Relaxed structures from a DFT study of interstitial H next to interstitial H in GaP (F-43m)

They can include metastable forms and reference structures, such as a clean host or a free molecule. Learned potentials proposed many of the starting structures, and made any amorphous part.

A periodic cell (Ga128H2P128), relaxed in HSE06:
258
Lattice="-10.93 10.93 10.93 10.93 -10.93 10.93 10.93 10.93 -10.93" pbc="T T T"
Ga 10.947 10.893 -10.893
P 12.316 9.541 -9.541
Ga 10.928 8.187 -8.187
Ga 8.196 10.93 -8.187
P 6.831 6.831 -6.831
P 12.297 6.825 -6.825
P 9.564 9.56 -6.826
P 6.827 12.297 -6.826
Ga 5.466 5.466 -5.466
Ga 10.929 5.461 -5.461
Ga 8.197 8.195 -5.462
Ga 5.462 10.93 -5.462
P 6.83 4.098 -4.099
P 12.297 4.096 -4.097
P 4.103 6.836 -4.101
P 9.563 6.829 -4.097
P 6.832 9.565 -4.098
P 4.097 12.297 -4.097
Ga 5.463 2.733 -2.733
Ga 10.93 2.731 -2.731
Ga 16.393 2.735 -2.735
Ga 2.739 5.474 -2.732
Ga 8.196 5.464 -2.732
Ga 13.662 5.466 -2.732
Ga 5.467 8.2 -2.732
Ga 10.929 8.197 -2.732
Ga 2.731 10.931 -2.732
Ga 8.198 10.93 -2.732
Ga 5.465 13.662 -2.732
Ga 2.734 16.392 -2.733
P 1.375 1.366 -1.366
P 6.829 1.366 -1.366
P 12.297 1.366 -1.366
P 17.75 1.366 -1.366
H 20.118 1.376 -1.376
P 4.098 4.1 -1.367
P 9.563 4.097 -1.366
P 15.028 4.1 -1.366
P 1.369 6.837 -1.367
P 6.831 6.831 -1.367
P 12.295 6.831 -1.366
P 4.099 9.565 -1.367
P 9.563 9.563 -1.366
P 1.364 12.296 -1.366
P 6.832 12.296 -1.366
P 4.099 15.027 -1.366
P 1.369 17.756 -1.366
Ga 5.463 0 0
Ga 10.93 0.001 -0.001
Ga 16.393 -0.002 0.002
Ga 2.733 2.735 0.002
Ga 8.196 2.731 -0.001
Ga 13.663 2.733 0
Ga 0 5.476 0
Ga 5.464 5.466 -0.001
Ga 10.929 5.464 -0.001
Ga 2.734 8.2 0
Ga 8.197 8.197 -0.001
Ga -0.002 10.93 0
Ga 5.465 10.931 -0.001
Ga 2.731 13.662 -0.001
Ga 0 16.393 0.001
Ga 2.74 19.118 -0.001
P 6.83 -1.366 1.366
P 12.297 -1.364 1.364
P 17.765 -1.367 1.366
P -1.367 1.366 1.391
P 4.098 1.366 1.368
P 9.563 1.366 1.365
P 15.028 1.366 1.368
P 1.361 4.099 1.366
P 6.829 4.097 1.364
P 12.296 4.098 1.366
P -1.368 6.836 1.37
P 4.096 6.83 1.365
P 9.563 6.829 1.364
P 1.364 9.564 1.365
P 6.83 9.563 1.364
P -1.367 12.296 1.366
P 4.097 12.296 1.364
P 1.366 15.027 1.367
P -1.366 17.756 1.37
Ga 5.466 -2.733 2.733
Ga 10.929 -2.729 2.728
Ga 16.397 -2.731 2.731
Ga 2.74 0.001 2.742
Ga 8.196 0.001 2.731
Ga 13.662 0 2.733
Ga 0 2.732 2.743
Ga 5.464 2.732 2.733
Ga 10.929 2.731 2.731
Ga 16.386 2.732 2.742
Ga -2.732 5.475 2.743
Ga 2.729 5.464 2.731
Ga 8.197 5.461 2.728
Ga 13.66 5.466 2.733
Ga -0.001 8.2 2.735
Ga 5.463 8.196 2.73
Ga 10.929 8.195 2.73
Ga -2.733 10.931 2.733
Ga 2.729 10.93 2.73
Ga 8.196 10.929 2.73
Ga -0.001 13.662 2.733
Ga 5.462 13.662 2.73
Ga -2.733 16.392 2.735
Ga 2.733 16.392 2.734
P 6.832 -4.099 4.099
P 12.297 -4.093 4.092
P 4.103 -1.368 4.104
P 9.563 -1.364 4.096
P 15.029 -1.366 4.098
P 1.369 1.365 4.104
P 6.831 1.366 4.099
P 12.295 1.366 4.099
P -1.368 4.102 4.104
P 4.096 4.098 4.098
P 9.563 4.097 4.096
P 15.023 4.101 4.104
P -4.101 6.837 4.105
P 1.364 6.831 4.098
P 6.829 6.825 4.092
P 12.294 6.831 4.099
P -1.367 9.566 4.101
P 4.093 9.562 4.093
P 9.562 9.56 4.094
P -4.099 12.296 4.099
P 1.365 12.296 4.099
P 6.827 12.295 4.093
P -1.367 15.026 4.101
P 4.099 15.028 4.1
Ga 5.467 -5.466 5.466
Ga 10.928 -5.455 5.454
Ga 2.733 -2.734 5.467
Ga 8.197 -2.73 5.462
Ga 13.663 -2.73 5.463
Ga 0 -0.001 5.467
Ga 5.467 0 5.468
Ga 10.929 0.001 5.464
Ga -2.734 2.734 5.467
Ga 2.734 2.732 5.468
Ga 8.197 2.732 5.464
Ga 13.659 2.732 5.468
Ga -5.467 5.466 5.467
Ga -0.001 5.467 5.468
Ga 5.463 5.463 5.463
Ga 10.929 5.462 5.462
Ga -2.733 8.202 5.469
Ga 2.73 8.197 5.464
Ga 8.198 8.187 5.454
Ga 13.659 8.199 5.466
Ga -5.466 10.93 5.464
Ga -0.001 10.931 5.466
Ga 5.456 10.931 5.455
Ga -2.734 13.661 5.466
Ga 2.732 13.662 5.464
P 6.835 -6.831 6.831
P 12.315 -6.809 6.809
P 4.099 -4.1 6.832
P 9.564 -4.094 6.827
P 1.366 -1.367 6.833
P 6.832 -1.366 6.832
P 12.296 -1.365 6.83
P -1.367 1.366 6.831
P 4.099 1.366 6.833
P 9.563 1.366 6.831
P -4.1 4.1 6.833
P 1.364 4.098 6.831
P 6.83 4.097 6.83
P 12.294 4.098 6.832
P -6.834 6.832 6.832
P -1.367 6.833 6.833
P 4.093 6.826 6.829
P 9.562 6.826 6.827
P 6.81 9.541 6.809
P -4.101 9.566 6.833
P 1.366 9.564 6.831
P 12.291 9.563 6.831
P -1.367 12.296 6.833
P 4.098 12.296 6.83
Ga 10.946 -8.161 8.161
Ga 8.196 -5.454 8.197
Ga 5.462 -2.73 8.197
Ga 10.93 -2.73 8.196
Ga 2.731 0.001 8.198
Ga 8.198 0 8.198
Ga -0.002 2.732 8.198
Ga 5.465 2.732 8.198
Ga 10.928 2.732 8.198
Ga -2.733 5.466 8.198
Ga 2.729 5.462 8.198
Ga 8.196 5.463 8.196
Ga -5.466 8.197 8.198
Ga -0.001 8.199 8.198
Ga 5.456 8.188 8.198
Ga 10.93 8.187 8.197
Ga -2.734 10.931 8.198
Ga 2.733 10.93 8.197
Ga 8.179 10.893 8.161
H 9.938 -9.568 9.569
P 9.563 -6.806 9.564
P 6.827 -4.093 9.564
P 4.097 -1.365 9.564
P 9.563 -1.366 9.564
P 1.364 1.366 9.564
P 6.832 1.366 9.564
P -1.367 4.099 9.564
P 4.097 4.097 9.563
P 9.563 4.099 9.564
P -4.099 6.831 9.564
P 1.365 6.831 9.563
P 6.827 6.826 9.563
P 9.563 9.539 9.564
P -6.832 9.562 9.564
P -1.367 9.565 9.564
P 4.098 9.562 9.563
Ga 5.456 -5.456 10.929
Ga 2.729 -2.73 10.929
Ga 8.196 -2.73 10.931
Ga -0.002 0 10.93
Ga 5.465 0.001 10.929
Ga -2.732 2.732 10.93
Ga 2.731 2.732 10.929
Ga 8.198 2.732 10.93
Ga -5.463 5.462 10.929
Ga -0.001 5.466 10.929
Ga 5.462 5.462 10.93
Ga -2.734 8.199 10.929
Ga 2.732 8.197 10.929
Ga 8.196 8.187 10.93
Ga 8.179 -8.161 10.967
P 6.81 -6.809 12.319
P 4.093 -4.094 12.298
P 1.364 -1.365 12.296
P 6.83 -1.365 12.297
P -1.367 1.366 12.296
P 4.099 1.367 12.294
P -4.098 4.098 12.296
P 1.366 4.1 12.294
P 6.832 4.098 12.295
P -6.827 6.826 12.298
P -1.367 6.833 12.294
P 4.099 6.832 12.295
Ga 5.463 -2.73 13.664
Ga 2.734 0 13.66
Ga 0 2.734 13.66
Ga 5.467 2.732 13.66
Ga -2.733 5.467 13.659
Ga 2.733 5.466 13.66
P 4.096 -1.366 15.03
P 1.369 1.367 15.023
P -1.366 4.102 15.024
P 4.103 4.101 15.023
Ga 0 0 16.384
Ga -2.734 2.733 16.384
Ga 2.739 2.732 16.385
P -1.367 1.366 17.736
P 4.098 1.366 17.76
Ga 2.733 -0.002 19.125

A periodic cell (Ga128H2P128), relaxed in DD-r2SCAN (10.7% exact exchange):
258
Lattice="-10.888 10.888 10.888 10.888 -10.888 10.888 10.888 10.888 -10.888" pbc="T T T"
Ga 10.905 10.851 -10.851
P 12.269 9.505 -9.504
Ga 10.886 8.156 -8.155
Ga 8.165 10.887 -8.154
P 6.806 6.805 -6.805
P 12.25 6.799 -6.799
P 9.527 9.523 -6.799
P 6.801 12.25 -6.799
Ga 5.445 5.445 -5.444
Ga 10.887 5.44 -5.44
Ga 8.166 8.163 -5.441
Ga 5.441 10.888 -5.441
P 6.804 4.083 -4.082
P 12.25 4.081 -4.081
P 4.087 6.81 -4.085
P 9.527 6.803 -4.081
P 6.806 9.528 -4.082
P 4.081 12.249 -4.081
Ga 5.442 2.722 -2.722
Ga 10.888 2.721 -2.721
Ga 16.33 2.725 -2.724
Ga 8.165 5.443 -2.721
Ga 13.609 5.445 -2.721
Ga 2.729 5.453 -2.721
Ga 5.446 8.169 -2.721
Ga 10.887 8.165 -2.721
Ga 2.721 10.889 -2.721
Ga 8.166 10.888 -2.722
Ga 5.444 13.609 -2.721
Ga 2.724 16.329 -2.722
P 1.373 1.361 -1.361
P 6.803 1.361 -1.361
P 12.25 1.361 -1.361
P 17.68 1.361 -1.361
H 20.043 1.361 -1.361
P 4.083 4.085 -1.361
P 9.526 4.082 -1.361
P 14.97 4.085 -1.36
P 1.364 6.811 -1.362
P 6.805 6.805 -1.361
P 12.248 6.805 -1.361
P 4.084 9.529 -1.361
P 9.526 9.527 -1.361
P 1.359 12.249 -1.361
P 6.806 12.249 -1.361
P 4.084 14.969 -1.36
P 1.364 17.687 -1.36
Ga 5.442 0 0.001
Ga 10.888 0.001 -0.001
Ga 16.329 -0.003 0.003
Ga 2.723 2.725 0.003
Ga 8.165 2.721 -0.001
Ga 13.611 2.722 0.001
Ga 5.443 5.445 0
Ga 10.888 5.443 -0.001
Ga 0 5.456 0.001
Ga 2.724 8.169 0
Ga 8.166 8.165 -0.001
Ga -0.002 10.888 0
Ga 5.444 10.889 0
Ga 2.721 13.609 0
Ga 0 16.33 0.002
Ga 2.729 19.044 0
P 6.804 -1.361 1.361
P 12.25 -1.359 1.359
P 17.697 -1.361 1.362
P -1.362 1.361 1.388
P 4.083 1.361 1.363
P 9.526 1.361 1.36
P 14.97 1.361 1.363
P 1.356 4.083 1.362
P 6.803 4.081 1.359
P 12.249 4.083 1.361
P -1.362 6.81 1.365
P 4.081 6.804 1.361
P 9.526 6.803 1.359
P 1.359 9.527 1.36
P 6.804 9.526 1.36
P -1.362 12.249 1.362
P 4.081 12.249 1.36
P 1.361 14.969 1.362
P -1.361 17.688 1.365
Ga 5.445 -2.723 2.723
Ga 10.887 -2.718 2.718
Ga 16.334 -2.721 2.721
Ga 2.729 0.001 2.732
Ga 8.165 0.001 2.721
Ga 13.609 0 2.723
Ga 0 2.722 2.734
Ga 5.443 2.722 2.723
Ga 10.888 2.721 2.721
Ga 16.324 2.721 2.732
Ga 2.719 5.443 2.721
Ga 8.165 5.44 2.718
Ga 13.608 5.445 2.723
Ga -2.721 5.455 2.733
Ga -0.001 8.169 2.725
Ga 5.442 8.165 2.72
Ga 10.887 8.163 2.719
Ga -2.722 10.889 2.723
Ga 2.719 10.888 2.72
Ga 8.164 10.887 2.72
Ga -0.001 13.609 2.723
Ga 5.441 13.61 2.719
Ga -2.722 16.329 2.725
Ga 2.722 16.33 2.724
P 6.805 -4.083 4.083
P 12.25 -4.077 4.077
P 4.087 -1.363 4.089
P 9.527 -1.359 4.081
P 14.972 -1.36 4.082
P 1.364 1.36 4.089
P 6.805 1.361 4.083
P 12.248 1.361 4.083
P -1.362 4.087 4.089
P 4.081 4.082 4.082
P 9.526 4.081 4.081
P 14.966 4.085 4.089
P -4.085 6.811 4.09
P 1.359 6.805 4.083
P 6.803 6.799 4.077
P 12.247 6.805 4.083
P -1.362 9.529 4.086
P 4.078 9.525 4.078
P 9.526 9.523 4.078
P -4.083 12.249 4.083
P 1.36 12.249 4.083
P 6.801 12.248 4.078
P -1.361 14.969 4.086
P 4.084 14.97 4.084
Ga 5.446 -5.445 5.446
Ga 10.886 -5.434 5.434
Ga 2.722 -2.723 5.447
Ga 8.166 -2.719 5.442
Ga 13.61 -2.72 5.443
Ga 0.001 -0.001 5.446
Ga 5.446 0 5.447
Ga 10.887 0.001 5.444
Ga -2.724 2.723 5.446
Ga 2.724 2.722 5.447
Ga 8.166 2.721 5.444
Ga 13.607 2.722 5.447
Ga -5.446 5.445 5.447
Ga -0.001 5.447 5.447
Ga 5.442 5.442 5.443
Ga 10.887 5.441 5.442
Ga -2.723 8.17 5.448
Ga 2.72 8.165 5.444
Ga 8.167 8.155 5.434
Ga -5.445 10.888 5.443
Ga 0 10.889 5.446
Ga 5.436 10.888 5.435
Ga -2.723 13.609 5.446
Ga 2.721 13.61 5.444
P 6.809 -6.805 6.805
P 12.268 -6.783 6.783
P 4.084 -4.084 6.806
P 9.527 -4.078 6.801
P 1.361 -1.362 6.807
P 6.806 -1.361 6.806
P 12.249 -1.359 6.804
P -1.362 1.361 6.805
P 4.084 1.361 6.807
P 9.526 1.361 6.805
P -4.084 4.084 6.807
P 1.359 4.082 6.806
P 6.804 4.081 6.804
P 12.247 4.083 6.806
P -6.807 6.806 6.806
P -1.362 6.807 6.808
P 4.078 6.8 6.803
P 9.526 6.8 6.801
P -4.085 9.529 6.807
P 1.361 9.527 6.806
P 6.784 9.505 6.783
P 12.244 9.527 6.805
P -6.805 12.249 6.803
P -1.362 12.249 6.807
P 4.082 12.249 6.803
Ga 10.905 -8.13 8.13
Ga 8.148 10.851 8.13
Ga 8.165 -5.432 8.166
Ga 5.441 -2.719 8.166
Ga 10.889 -2.72 8.165
Ga 2.721 0.001 8.167
Ga 8.166 0 8.167
Ga -0.002 2.722 8.166
Ga 5.444 2.721 8.167
Ga 10.886 2.722 8.167
Ga -2.722 5.445 8.167
Ga 2.719 5.441 8.167
Ga 8.164 5.442 8.165
Ga -5.445 8.165 8.167
Ga 0 8.167 8.167
Ga 5.436 8.156 8.167
Ga 10.888 8.154 8.166
Ga -8.165 10.885 8.164
Ga -2.723 10.889 8.167
Ga 2.723 10.888 8.166
H 9.898 -9.527 9.527
P 9.526 -6.778 9.527
P 6.801 -4.077 9.528
P 4.081 -1.359 9.528
P 9.526 -1.361 9.527
P 1.359 1.361 9.527
P 6.806 1.361 9.527
P -1.362 4.083 9.527
P 4.081 4.081 9.527
P 9.526 4.083 9.527
P -4.083 6.805 9.528
P 1.36 6.805 9.527
P 6.801 6.799 9.527
P -6.805 9.525 9.528
P -1.362 9.528 9.527
P 4.082 9.525 9.527
P 9.526 9.5 9.527
Ga 8.148 -8.13 10.925
Ga 5.436 -5.434 10.888
Ga 2.719 -2.719 10.888
Ga 8.164 -2.72 10.89
Ga -0.002 0 10.888
Ga 5.444 0.001 10.888
Ga -2.722 2.722 10.888
Ga 2.721 2.721 10.888
Ga 8.166 2.722 10.888
Ga -5.442 5.441 10.888
Ga -0.001 5.445 10.888
Ga 5.441 5.441 10.888
Ga -2.723 8.167 10.887
Ga 2.721 8.165 10.888
Ga 8.165 8.154 10.889
P 1.359 -1.36 12.249
P -1.362 1.361 12.249
P 4.084 1.361 12.248
P -4.082 4.082 12.249
P 1.361 4.084 12.248
P 6.806 4.083 12.248
P -1.361 6.807 12.247
P 4.084 6.806 12.249
P 6.784 -6.783 12.272
P 4.078 -4.078 12.251
P 6.804 -1.359 12.25
P -6.801 6.8 12.251
Ga 5.442 -2.72 13.612
Ga 2.724 0 13.607
Ga 0 2.723 13.608
Ga 5.446 2.722 13.608
Ga -2.722 5.447 13.607
Ga 2.722 5.445 13.608
P 4.081 -1.36 14.972
P 1.364 1.362 14.966
P -1.361 4.087 14.966
P 4.087 4.085 14.966
Ga 2.719 -2.721 16.334
Ga 0 -0.001 16.321
Ga -2.723 2.722 16.321
Ga 2.729 2.721 16.323
P -1.362 1.361 17.667

A periodic cell (Ga128H2P128), relaxed in r2SCAN:
258
Lattice="-10.9039 10.9039 10.9039 10.9039 -10.9039 10.9039 10.9039 10.9039 -10.9039" pbc="T T T"
Ga 10.921 10.867 -10.867
P 12.287 9.518 -9.518
Ga 10.902 8.167 -8.167
Ga 8.176 10.903 -8.166
P 6.815 6.815 -6.815
P 12.268 6.809 -6.808
P 9.541 9.537 -6.809
P 6.81 12.268 -6.809
Ga 5.453 5.453 -5.452
Ga 10.903 5.448 -5.448
Ga 8.178 8.175 -5.449
Ga 5.449 10.904 -5.449
P 6.814 4.089 -4.088
P 12.268 4.087 -4.087
P 4.093 6.82 -4.091
P 9.541 6.813 -4.086
P 6.816 9.542 -4.088
P 4.087 12.267 -4.087
Ga 5.45 2.726 -2.726
Ga 10.904 2.725 -2.725
Ga 16.353 2.729 -2.728
Ga 2.733 5.462 -2.725
Ga 8.177 5.451 -2.725
Ga 13.629 5.453 -2.725
Ga 5.454 8.181 -2.725
Ga 10.903 8.177 -2.725
Ga 2.725 10.905 -2.725
Ga 8.178 10.904 -2.726
Ga 5.452 13.629 -2.725
Ga 2.728 16.353 -2.726
P 1.376 1.363 -1.363
P 6.813 1.363 -1.363
P 12.268 1.363 -1.363
P 17.705 1.363 -1.363
H 20.071 1.363 -1.363
P 4.089 4.091 -1.363
P 9.54 4.087 -1.363
P 14.992 4.091 -1.362
P 1.366 6.821 -1.363
P 6.815 6.815 -1.363
P 12.266 6.815 -1.362
P 4.09 9.543 -1.363
P 9.54 9.541 -1.363
P 1.361 12.267 -1.363
P 6.816 12.267 -1.363
P 4.09 14.991 -1.362
P 1.366 17.713 -1.362
Ga 5.45 0 0.001
Ga 10.904 0.001 -0.001
Ga 16.353 -0.003 0.003
Ga 2.728 2.729 0.003
Ga 8.177 2.725 -0.001
Ga 13.63 2.726 0.001
Ga 0 5.464 0.001
Ga 5.451 5.453 0
Ga 10.904 5.451 -0.001
Ga 2.728 8.181 0
Ga 8.178 8.177 0
Ga -0.002 10.904 0
Ga 5.452 10.905 0
Ga 2.725 13.629 -0.001
Ga 0 16.354 0.002
Ga 2.733 19.072 0
P 6.814 -1.363 1.363
P 12.268 -1.361 1.361
P 17.723 -1.363 1.364
P -1.364 1.363 1.391
P 4.089 1.363 1.365
P 9.54 1.363 1.362
P 14.992 1.363 1.365
P 1.358 4.089 1.364
P 6.813 4.087 1.361
P 12.267 4.089 1.363
P -1.364 6.82 1.367
P 4.087 6.814 1.363
P 9.54 6.813 1.361
P 1.361 9.541 1.362
P 6.814 9.54 1.362
P -1.364 12.267 1.364
P 4.087 12.266 1.361
P 1.363 14.991 1.364
P -1.363 17.713 1.367
Ga 5.453 -2.727 2.727
Ga 10.903 -2.722 2.722
Ga 16.358 -2.725 2.725
Ga 2.733 0 2.736
Ga 8.177 0.001 2.725
Ga 13.629 0 2.727
Ga 0 2.727 2.738
Ga 5.451 2.726 2.727
Ga 10.904 2.725 2.725
Ga 16.347 2.725 2.736
Ga 8.177 5.448 2.722
Ga -2.725 5.462 2.737
Ga 2.723 5.451 2.725
Ga 13.628 5.453 2.727
Ga -0.001 8.181 2.729
Ga 5.45 8.177 2.724
Ga 10.903 8.175 2.723
Ga -2.726 10.905 2.727
Ga 2.723 10.904 2.723
Ga 8.176 10.903 2.724
Ga -0.001 13.629 2.727
Ga 5.449 13.63 2.723
Ga -2.726 16.353 2.729
Ga 2.726 16.354 2.728
P 6.815 -4.089 4.089
P 12.268 -4.083 4.083
P 4.093 -1.365 4.095
P 9.541 -1.361 4.087
P 14.994 -1.362 4.088
P 1.366 1.362 4.095
P 6.815 1.363 4.089
P 12.266 1.363 4.089
P -1.364 4.093 4.095
P 4.087 4.088 4.088
P 9.54 4.087 4.087
P 14.987 4.091 4.095
P -4.091 6.821 4.096
P 1.361 6.815 4.089
P 6.813 6.809 4.083
P 12.265 6.815 4.089
P -1.364 9.543 4.092
P 4.083 9.539 4.084
P 9.54 9.537 4.084
P -4.089 12.267 4.089
P 1.362 12.267 4.089
P 6.81 12.266 4.083
P -1.363 14.991 4.092
P 4.09 14.992 4.09
Ga 10.902 -5.441 5.442
Ga 8.178 -2.723 5.449
Ga 10.903 5.449 5.449
Ga 8.178 8.167 5.442
Ga 5.443 10.904 5.443
Ga 5.454 -5.453 5.454
Ga 2.726 -2.727 5.455
Ga 13.63 -2.724 5.451
Ga 0 -0.001 5.454
Ga 5.454 0 5.455
Ga 10.903 0.001 5.452
Ga -2.728 2.727 5.454
Ga 2.728 2.726 5.455
Ga 8.178 2.725 5.452
Ga 13.627 2.726 5.455
Ga 5.45 5.45 5.451
Ga -5.454 5.453 5.455
Ga -0.001 5.455 5.455
Ga -2.727 8.182 5.456
Ga 2.724 8.177 5.452
Ga -5.452 10.904 5.451
Ga 0 10.905 5.454
Ga -2.727 13.629 5.454
Ga 2.725 13.629 5.451
P 6.819 -6.815 6.815
P 12.287 -6.792 6.793
P 4.09 -4.09 6.816
P 9.541 -4.084 6.811
P 1.363 -1.364 6.817
P 6.816 -1.363 6.816
P 12.267 -1.361 6.814
P -1.364 1.363 6.815
P 4.09 1.363 6.817
P 9.54 1.363 6.815
P -4.09 4.09 6.817
P 1.361 4.088 6.816
P 6.814 4.087 6.814
P 12.265 4.089 6.816
P -6.817 6.816 6.816
P -1.364 6.817 6.818
P 4.083 6.81 6.813
P 9.54 6.809 6.811
P -4.091 9.543 6.817
P 1.363 9.541 6.815
P 6.794 9.518 6.793
P 12.262 9.54 6.815
P -6.815 12.267 6.813
P -1.364 12.267 6.817
P 4.088 12.267 6.813
Ga 10.921 -8.141 8.142
Ga 8.16 10.867 8.142
Ga 8.176 -5.44 8.178
Ga 5.449 -2.723 8.178
Ga 10.904 -2.724 8.177
Ga 2.725 0.001 8.179
Ga 8.178 0 8.179
Ga -0.002 2.726 8.178
Ga 5.452 2.725 8.179
Ga 10.902 2.726 8.179
Ga 2.723 5.449 8.179
Ga 8.176 5.45 8.177
Ga -2.726 5.453 8.179
Ga -5.452 8.177 8.179
Ga 0 8.179 8.179
Ga 5.443 8.168 8.179
Ga 10.904 8.166 8.178
Ga -8.176 10.901 8.175
Ga -2.727 10.905 8.179
Ga 2.727 10.904 8.178
H 9.914 -9.541 9.541
P 9.54 -6.787 9.541
P 6.81 -4.083 9.542
P 4.087 -1.361 9.542
P 9.54 -1.363 9.541
P 1.361 1.363 9.541
P 6.816 1.363 9.541
P -1.364 4.089 9.541
P 4.087 4.087 9.541
P 9.54 4.089 9.541
P -4.089 6.815 9.541
P 1.362 6.815 9.541
P 6.81 6.809 9.541
P -6.815 9.539 9.542
P -1.364 9.542 9.541
P 4.088 9.539 9.541
P 9.54 9.513 9.541
Ga 8.16 -8.141 10.941
Ga 5.443 -5.442 10.904
Ga 2.723 -2.723 10.904
Ga 8.176 -2.724 10.906
Ga -0.002 0 10.904
Ga 5.452 0.001 10.903
Ga -2.726 2.726 10.904
Ga 2.725 2.725 10.904
Ga 8.178 2.726 10.904
Ga -5.45 5.449 10.904
Ga 5.449 5.449 10.904
Ga -0.001 5.453 10.903
Ga -2.727 8.179 10.903
Ga 2.725 8.177 10.904
Ga 8.176 8.166 10.905
P 6.794 -6.793 12.29
P 4.083 -4.084 12.269
P 1.361 -1.362 12.267
P 6.814 -1.361 12.268
P -1.364 1.363 12.267
P 4.09 1.363 12.265
P -4.088 4.088 12.267
P 1.363 4.09 12.266
P 6.816 4.089 12.266
P -6.811 6.81 12.269
P -1.363 6.817 12.265
P 4.09 6.816 12.267
Ga 5.45 -2.724 13.632
Ga 2.728 0 13.627
Ga 0 2.727 13.628
Ga 5.454 2.726 13.627
Ga -2.726 5.455 13.627
Ga 2.726 5.453 13.628
P 4.087 -1.362 14.994
P 1.366 1.364 14.987
P -1.363 4.093 14.988
P 4.093 4.091 14.988
Ga 0 -0.001 16.344
Ga -2.728 2.727 16.344
Ga 2.733 2.725 16.346
Ga 2.723 -2.725 16.358
P -1.364 1.363 17.691
